Relaxed structures: Cmcm DyCl3(001) on P4/nmm BiOCl(001)

2 cells of DyCl3(001) on 3 of BiOCl(001), with [100] along [100]; the film is strained by +3.1% and −1.0% in the plane and −1.1% along its normal. The learned potential PET-MAD placed the film on the substrate, for up to three pairs of terminations. DFT then relaxed up to 6 Å on each side of the interface, with the rest of the substrate held and the rest of the film rigid, and the same atoms of each slab alone.

The interface (18 Bi, 48 Cl, 10 Dy and 18 O atoms), relaxed in r2SCAN+rVV10:
94
Lattice="3.8929 0 0 0 11.6787 0 0 0 56" pbc="T T F"
Cl 1.946 0.004 6.64
Cl 1.946 3.897 6.64
Cl 1.946 7.79 6.64
Bi 3.888 1.946 8.016
Bi 3.888 5.839 8.016
Bi 3.888 9.732 8.016
O 3.892 0.004 9.27
O 1.945 1.949 9.268
O 3.892 3.897 9.27
O 1.945 5.842 9.268
O 3.892 7.79 9.27
O 1.945 9.735 9.268
Bi 1.944 0.005 10.519
Bi 1.944 3.898 10.519
Bi 1.944 7.79 10.519
Cl 0 1.946 11.858
Cl 0 5.839 11.858
Cl 0 9.732 11.858
Cl 1.946 0 14.033
Cl 1.946 3.893 14.033
Cl 1.946 7.786 14.033
Bi 0 1.946 15.363
Bi 0 5.839 15.363
Bi 0 9.732 15.363
O 0 0 16.621
O 1.946 1.946 16.621
O 0 3.893 16.621
O 1.946 5.839 16.621
O 0 7.786 16.621
O 1.946 9.732 16.621
Bi 1.946 0 17.88
Bi 1.946 3.893 17.88
Bi 1.946 7.786 17.88
Cl 0 1.946 19.21
Cl 0 5.839 19.21
Cl 0 9.732 19.21
Cl 1.946 0 21.385
Cl 1.946 3.893 21.385
Cl 1.946 7.786 21.385
Bi 3.891 1.945 22.727
Bi 3.892 5.838 22.717
Bi 3.891 9.737 22.707
O 3.892 7.784 23.941
O 0.001 0.006 23.967
O 1.945 1.954 23.981
O 0.001 3.888 23.993
O 1.946 5.823 23.967
O 1.944 9.739 23.95
Bi 1.946 3.893 25.227
Bi 1.945 7.793 25.204
Bi 1.946 11.674 25.224
Cl 3.892 9.708 26.526
Cl 0.001 1.893 26.613
Cl 0.001 5.908 26.556
Cl 3.873 4.112 29.436
Cl 1.935 10.254 29.355
Cl 3.875 7.055 30.775
Cl 1.932 1.386 30.901
Dy 1.928 5.172 31.009
Dy 3.88 11.178 31.007
Cl 1.932 9.874 32.51
Cl 3.876 3.985 32.581
Cl 3.878 0.586 33.608
Cl 1.93 6.407 33.578
Cl 1.932 3.311 35.151
Dy 3.877 5.125 35.153
Cl 3.878 9.151 35.151
Dy 1.931 10.965 35.153
Cl 3.877 0.587 36.694
Cl 1.931 6.426 36.694
Cl 3.877 4.037 37.798
Cl 1.931 9.877 37.798
Cl 1.931 1.311 39.341
Dy 1.931 5.337 39.339
Cl 3.877 7.151 39.341
Dy 3.878 11.176 39.339
Cl 3.878 4.035 40.879
Cl 1.931 9.874 40.879
Cl 3.877 0.587 41.985
Cl 1.931 6.426 41.985
Cl 1.932 3.311 43.523
Dy 3.877 5.125 43.524
Cl 3.878 9.151 43.523
Dy 1.931 10.965 43.524
Cl 3.877 0.576 45.075
Cl 1.931 6.415 45.075
Cl 3.879 4.021 46.173
Cl 1.933 9.861 46.173
Dy 1.931 5.29 47.7
Dy 3.877 11.129 47.7
Cl 1.932 1.328 47.83
Cl 3.878 7.167 47.83
Cl 3.878 4.329 49.356
Cl 1.932 10.168 49.356

The strained slab of Cmcm DyCl3(001) alone (30 Cl and 10 Dy atoms), relaxed in r2SCAN+rVV10:
40
Lattice="3.8929 0 0 0 11.6787 0 0 0 33.6" pbc="T T F"
Cl 3.876 4.354 6.813
Cl 1.929 10.193 6.813
Cl 1.929 1.352 8.34
Cl 3.876 7.192 8.34
Dy 1.929 5.299 8.46
Dy 3.876 11.138 8.46
Cl 3.876 4.035 9.99
Cl 1.929 9.875 9.99
Cl 3.877 0.59 11.065
Cl 1.93 6.43 11.065
Cl 1.931 3.325 12.614
Dy 3.876 5.139 12.616
Cl 3.877 9.164 12.614
Dy 1.93 10.978 12.616
Cl 3.876 0.6 14.157
Cl 1.93 6.439 14.157
Cl 3.876 4.051 15.261
Cl 1.93 9.89 15.261
Cl 1.93 1.325 16.804
Dy 1.93 5.35 16.803
Cl 3.876 7.164 16.804
Dy 3.877 11.19 16.803
Cl 3.877 4.048 18.342
Cl 1.93 9.887 18.342
Cl 3.876 0.6 19.448
Cl 1.93 6.439 19.448
Cl 1.931 3.325 20.986
Dy 3.876 5.139 20.988
Cl 3.877 9.164 20.986
Dy 1.93 10.978 20.988
Cl 3.876 0.589 22.538
Cl 1.93 6.428 22.538
Cl 3.878 4.035 23.636
Cl 1.932 9.874 23.636
Dy 1.93 5.303 25.164
Dy 3.876 11.142 25.164
Cl 1.931 1.341 25.293
Cl 3.877 7.181 25.293
Cl 3.877 4.342 26.82
Cl 1.931 10.182 26.82
